Relaxed structures: I4/mmm Dy2O2Te(101) on R-3m RbLuO2(10-14)

4 cells of Dy2O2Te(101) on 4 of RbLuO2(10-14), with [010] along [20-2-1]; the film is strained by +3.8% and −3.5% in the plane and −0.1% along its normal. The learned potential PET-MAD placed the film on the substrate, for up to three pairs of terminations. DFT then relaxed up to 6 Å on each side of the interface, with the rest of the substrate held and the rest of the film rigid, and the same atoms of each slab alone.

The interface (48 Dy, 32 Lu, 112 O, 32 Rb and 24 Te atoms), relaxed in r2SCAN+rVV10:
248
Lattice="0 7.5262 0 -13.4658 0 0 0 0 56" pbc="T T F"
Rb -11.777 4.44 7.413
Rb -8.411 4.44 7.413
Rb -5.045 4.44 7.413
Rb -1.678 4.44 7.413
O -10.101 6.816 7.746
O -6.734 6.816 7.746
O -3.368 6.816 7.746
O -0.002 6.816 7.746
Lu -11.784 0.636 8.037
Lu -8.418 0.636 8.037
Lu -5.051 0.636 8.037
Lu -1.685 0.636 8.037
O -10.099 2.181 8.135
O -6.732 2.181 8.135
O -3.366 2.181 8.135
O 0.001 2.181 8.135
O -11.783 0.789 10.163
O -8.416 0.789 10.163
O -5.05 0.789 10.163
O -1.683 0.789 10.163
Rb -13.464 5.937 10.348
Rb -10.097 5.937 10.348
Rb -6.731 5.937 10.348
Rb -3.365 5.937 10.348
Lu -10.1 2.297 10.357
Lu -6.733 2.297 10.357
Lu -3.367 2.297 10.357
Lu -0.001 2.297 10.357
O -11.782 3.724 10.638
O -8.416 3.724 10.638
O -5.049 3.724 10.638
O -1.683 3.724 10.638
O -10.099 2.307 12.636
O -6.733 2.307 12.636
O -3.366 2.307 12.636
O 0 2.307 12.636
Lu -11.783 3.76 12.894
Lu -8.416 3.76 12.894
Lu -5.05 3.76 12.894
Lu -1.683 3.76 12.894
Rb -11.783 7.523 12.894
Rb -8.416 7.523 12.894
Rb -5.05 7.523 12.894
Rb -1.683 7.523 12.894
O -10.099 5.214 13.152
O -6.733 5.214 13.152
O -3.366 5.214 13.152
O 0 5.214 13.152
O -11.783 3.813 15.132
O -8.416 3.813 15.132
O -5.05 3.813 15.132
O -1.683 3.813 15.132
Rb -10.099 1.503 15.39
Rb -6.733 1.503 15.39
Rb -3.366 1.503 15.39
Rb 0 1.503 15.39
Lu -10.099 5.266 15.39
Lu -6.733 5.266 15.39
Lu -3.366 5.266 15.39
Lu 0 5.266 15.39
O -11.783 6.719 15.649
O -8.416 6.719 15.649
O -5.05 6.719 15.649
O -1.683 6.719 15.649
O -10.099 5.318 17.628
O -6.733 5.318 17.628
O -3.366 5.318 17.628
O 0 5.318 17.628
Rb -11.783 3.009 17.887
Rb -8.416 3.009 17.887
Rb -5.05 3.009 17.887
Rb -1.683 3.009 17.887
Lu -11.783 6.772 17.887
Lu -8.416 6.772 17.887
Lu -5.05 6.772 17.887
Lu -1.683 6.772 17.887
O -10.099 0.699 18.145
O -6.733 0.699 18.145
O -3.366 0.699 18.145
O 0 0.699 18.145
O -11.783 6.824 20.125
O -8.416 6.824 20.125
O -5.05 6.824 20.125
O -1.683 6.824 20.125
Lu -10.099 0.751 20.383
Lu -6.733 0.751 20.383
Lu -3.366 0.751 20.383
Lu 0 0.751 20.383
Rb -10.099 4.515 20.383
Rb -6.733 4.515 20.383
Rb -3.366 4.515 20.383
Rb 0 4.515 20.383
O -11.783 2.205 20.641
O -8.416 2.205 20.641
O -5.05 2.205 20.641
O -1.683 2.205 20.641
O -13.435 0.76 22.602
O -10.065 0.829 22.621
O -6.751 0.848 22.602
O -3.399 0.778 22.617
Lu -8.401 2.289 22.829
Rb -11.779 6.008 22.81
Rb -5.031 6.043 22.808
Lu -1.67 2.145 22.923
Lu -11.78 2.233 22.869
Lu -5.054 2.265 22.865
Rb -8.408 6.097 22.9
Rb -1.686 5.98 23.014
O -10.045 3.721 23.124
O -6.783 3.733 23.144
O -3.303 3.629 23.152
O -0.041 3.595 23.18
O -11.669 2.32 25.038
O -5.119 2.392 25.037
Rb -6.601 0.205 25.32
O -1.666 2.063 25.273
Lu -3.428 3.7 25.29
Lu -10.152 3.929 25.259
O -11.854 5.117 25.326
O -4.928 5.201 25.309
Lu -13.366 3.605 25.399
Lu -6.638 3.985 25.368
Rb -13.248 7.362 25.394
Rb -10.151 0.187 25.515
O -8.394 2.494 25.497
O -8.437 5.429 25.584
Rb -3.526 7.496 25.639
O -1.665 4.987 25.683
O -0.231 3.134 27.677
O -6.962 4.288 27.707
Dy -8.161 6.105 27.749
Dy -1.384 1.346 27.754
Dy -8.214 2.446 27.796
O -7.166 0.576 27.864
Dy -1.492 5.018 27.861
O -0.429 6.883 27.91
Te -3.779 2.948 28.542
Te -10.478 4.413 28.701
Te -10.474 0.676 29.011
Te -3.756 6.704 29.096
O -0.677 1.167 29.799
O -7.387 2.611 29.823
O -7.388 6.29 29.809
O -0.621 4.817 29.869
Dy -6.366 0.682 30
Dy -6.273 4.448 30.024
Dy -13.087 6.767 30.022
Dy -12.99 2.984 30.087
Dy -2.294 1.005 31.365
Dy -9.024 2.689 31.355
Dy -2.292 4.76 31.377
Dy -9.012 6.432 31.355
O -7.899 0.796 31.668
O -1.162 2.883 31.685
O -7.882 4.555 31.677
O -1.167 6.655 31.674
Te -4.818 2.723 32.416
Te -11.576 4.772 32.495
Te -11.649 1.018 32.644
Te -4.92 6.478 32.707
O -1.834 0.902 33.522
O -8.567 2.784 33.522
O -1.834 4.665 33.522
O -8.567 6.547 33.522
Dy -7.469 0.903 33.877
Dy -0.736 2.784 33.877
Dy -7.469 4.666 33.877
Dy -0.736 6.547 33.877
Dy -3.494 0.901 35.041
Dy -10.227 2.783 35.041
Dy -3.494 4.664 35.041
Dy -10.227 6.546 35.041
O -9.131 0.902 35.395
O -2.398 2.784 35.395
O -9.131 4.665 35.395
O -2.398 6.547 35.395
Te -12.823 0.898 36.317
Te -6.09 2.78 36.317
Te -12.823 4.661 36.317
Te -6.09 6.543 36.317
O -3.051 0.902 37.237
O -9.784 2.784 37.237
O -3.051 4.665 37.237
O -9.784 6.547 37.237
Dy -8.686 0.903 37.592
Dy -1.953 2.784 37.592
Dy -8.686 4.666 37.592
Dy -1.953 6.547 37.592
Dy -4.711 0.901 38.756
Dy -11.444 2.783 38.756
Dy -4.711 4.664 38.756
Dy -11.444 6.546 38.756
O -10.348 0.902 39.11
O -3.615 2.784 39.11
O -10.348 4.665 39.11
O -3.615 6.547 39.11
Te -0.575 0.898 40.032
Te -7.307 2.78 40.032
Te -0.575 4.661 40.032
Te -7.307 6.543 40.032
O -4.268 0.902 40.951
O -11.001 2.784 40.951
O -4.268 4.665 40.951
O -11.001 6.547 40.951
Dy -9.903 0.903 41.307
Dy -3.17 2.784 41.307
Dy -9.903 4.666 41.307
Dy -3.17 6.547 41.307
Dy -5.928 0.901 42.471
Dy -12.661 2.783 42.471
Dy -5.928 4.664 42.471
Dy -12.661 6.546 42.471
O -11.564 0.902 42.825
O -4.831 2.784 42.825
O -11.564 4.665 42.825
O -4.831 6.547 42.825
Te -1.791 0.898 43.746
Te -8.524 2.78 43.746
Te -1.791 4.661 43.746
Te -8.524 6.543 43.746
O -5.501 0.902 44.67
O -12.234 2.784 44.67
O -5.501 4.665 44.67
O -12.234 6.547 44.67
Dy -11.084 0.902 44.974
Dy -4.351 2.784 44.974
Dy -11.084 4.665 44.974
Dy -4.351 6.547 44.974
Dy -7.133 0.904 46.273
Dy -0.4 2.785 46.273
Dy -7.133 4.667 46.273
Dy -0.4 6.548 46.273
O -12.766 0.902 46.495
O -6.033 2.784 46.495
O -12.766 4.666 46.495
O -6.033 6.547 46.495
Te -2.928 0.908 47.438
Te -9.661 2.789 47.438
Te -2.928 4.671 47.438
Te -9.661 6.552 47.438
Dy -12.02 0.903 48.462
O -6.318 0.903 48.487
O -13.051 2.785 48.487
Dy -5.287 2.785 48.462
Dy -12.02 4.666 48.462
O -6.318 4.666 48.487
O -13.051 6.548 48.487
Dy -5.287 6.548 48.462

The strained slab of I4/mmm Dy2O2Te(101) alone (48 Dy, 48 O and 24 Te atoms), relaxed in r2SCAN+rVV10:
120
Lattice="0 7.5262 0 -13.4658 0 0 0 0 34.56" pbc="T T F"
O -7.003 0.914 6.986
Dy -1.313 0.914 7.004
Dy -8.046 2.796 7.005
O -0.27 2.796 6.985
O -7.003 4.678 6.985
Dy -1.313 4.677 7.004
Dy -8.046 6.559 7.005
O -0.271 6.559 6.986
Te -10.385 0.914 7.991
Te -3.652 2.795 7.989
Te -10.385 4.677 7.989
Te -3.652 6.558 7.991
O -0.567 0.914 8.957
O -7.3 2.796 8.958
O -0.567 4.677 8.957
O -7.3 6.559 8.958
Dy -6.194 0.914 9.155
Dy -12.926 2.796 9.156
Dy -6.193 4.677 9.156
Dy -12.927 6.559 9.155
Dy -2.233 0.914 10.478
Dy -8.966 2.796 10.478
Dy -2.233 4.677 10.478
Dy -8.966 6.559 10.478
O -7.815 0.914 10.783
O -1.082 2.796 10.783
O -7.815 4.677 10.783
O -1.082 6.559 10.783
Te -11.532 0.914 11.691
Te -4.798 2.796 11.689
Te -11.531 4.676 11.689
Te -4.799 6.558 11.691
O -1.762 0.914 12.63
O -8.495 2.795 12.63
O -1.762 4.677 12.63
O -8.495 6.558 12.63
Dy -7.397 0.914 12.985
Dy -0.665 2.796 12.985
Dy -7.397 4.678 12.985
Dy -0.665 6.559 12.985
Dy -3.422 0.913 14.15
Dy -10.155 2.795 14.15
Dy -3.422 4.676 14.15
Dy -10.155 6.558 14.15
O -9.059 0.914 14.504
O -2.326 2.795 14.504
O -9.059 4.677 14.504
O -2.326 6.559 14.504
Te -12.752 0.91 15.425
Te -6.019 2.791 15.425
Te -12.752 4.673 15.425
Te -6.019 6.554 15.425
O -2.979 0.914 16.345
O -9.712 2.795 16.345
O -2.979 4.677 16.345
O -9.712 6.558 16.345
Dy -8.614 0.914 16.7
Dy -1.881 2.796 16.7
Dy -8.614 4.678 16.7
Dy -1.881 6.559 16.7
Dy -4.639 0.913 17.865
Dy -11.372 2.795 17.865
Dy -4.639 4.676 17.865
Dy -11.372 6.558 17.865
O -10.276 0.914 18.218
O -3.543 2.795 18.218
O -10.276 4.677 18.218
O -3.543 6.559 18.218
Te -0.503 0.91 19.14
Te -7.235 2.791 19.14
Te -0.503 4.673 19.14
Te -7.235 6.554 19.14
O -4.196 0.914 20.06
O -10.929 2.795 20.06
O -4.196 4.677 20.06
O -10.929 6.558 20.06
Dy -9.831 0.914 20.415
Dy -3.098 2.796 20.415
Dy -9.831 4.678 20.415
Dy -3.098 6.559 20.415
Dy -5.856 0.913 21.579
Dy -12.589 2.795 21.579
Dy -5.856 4.676 21.579
Dy -12.589 6.558 21.579
O -11.492 0.914 21.933
O -4.76 2.795 21.933
O -11.492 4.677 21.933
O -4.76 6.559 21.933
Te -1.719 0.91 22.855
Te -8.452 2.791 22.855
Te -1.719 4.673 22.855
Te -8.452 6.554 22.855
O -5.43 0.914 23.779
O -12.162 2.795 23.779
O -5.43 4.677 23.779
O -12.162 6.559 23.779
Dy -11.013 0.914 24.082
Dy -4.28 2.796 24.082
Dy -11.013 4.677 24.082
Dy -4.28 6.559 24.082
Dy -7.061 0.915 25.382
Dy -0.328 2.797 25.382
Dy -7.061 4.678 25.382
Dy -0.328 6.56 25.382
O -12.694 0.914 25.603
O -5.961 2.796 25.603
O -12.694 4.677 25.603
O -5.961 6.559 25.603
Te -2.856 0.919 26.546
Te -9.589 2.801 26.546
Te -2.856 4.683 26.546
Te -9.589 6.564 26.546
Dy -11.948 0.915 27.57
O -6.246 0.915 27.596
O -12.979 2.796 27.596
Dy -5.215 2.797 27.57
Dy -11.948 4.678 27.57
O -6.246 4.678 27.596
O -12.979 6.559 27.596
Dy -5.215 6.56 27.57
